Relaxed crystal structures

V2(BO3)(CO3) (R32), relaxed in PBE:
{"group": "R32", "cell": {"a": 4.683, "c": 15.072}, "sites": [["V", "6c", 0, 0, 0.2555], ["B", "3a", 0, 0, 0], ["C", "3b", 0, 0, 0.5], ["O", "9d", 0.2954, 0, 0], ["O", "9e", 0.7228, 0, 0.5]]}

Al2V2O(BO3)3 (P321), relaxed in PBE:
{"group": "P321", "cell": {"a": 4.699, "c": 9.976}, "sites": [["V", "2d", "1/3", "2/3", 0.1186], ["Al", "2c", 0, 0, 0.3309], ["B", "1a", 0, 0, 0], ["B", "2d", "1/3", "2/3", 0.7433], ["O", "3e", 0.2951, 0, 0], ["O", "6g", 0.6711, 0.0413, 0.257], ["O", "1b", 0, 0, 0.5]]}

V2B4O7(BO3) (P321), relaxed in PBE:
{"group": "P321", "cell": {"a": 4.476, "c": 9.196}, "sites": [["V", "2d", "1/3", "2/3", 0.1366], ["B", "2c", 0, 0, 0.3503], ["B", "1a", 0, 0, 0], ["B", "2d", "1/3", "2/3", 0.7062], ["O", "3e", 0.3067, 0, 0], ["O", "6g", 0.7074, 0.0455, 0.2881], ["O", "1b", 0, 0, 0.5]]}

V2Si2B2O8(BO3) (R32), relaxed in PBE:
{"group": "R32", "cell": {"a": 4.668, "c": 28.016}, "sites": [["V", "6c", 0, 0, 0.3753], ["Si", "6c", 0, 0, 0.115], ["B", "3a", 0, 0, 0], ["B", "6c", 0, 0, 0.2223], ["O", "9d", 0.2969, 0, 0], ["O", "18f", 0.696, 0.047, 0.0927], ["O", "6c", 0, 0, 0.1715]]}
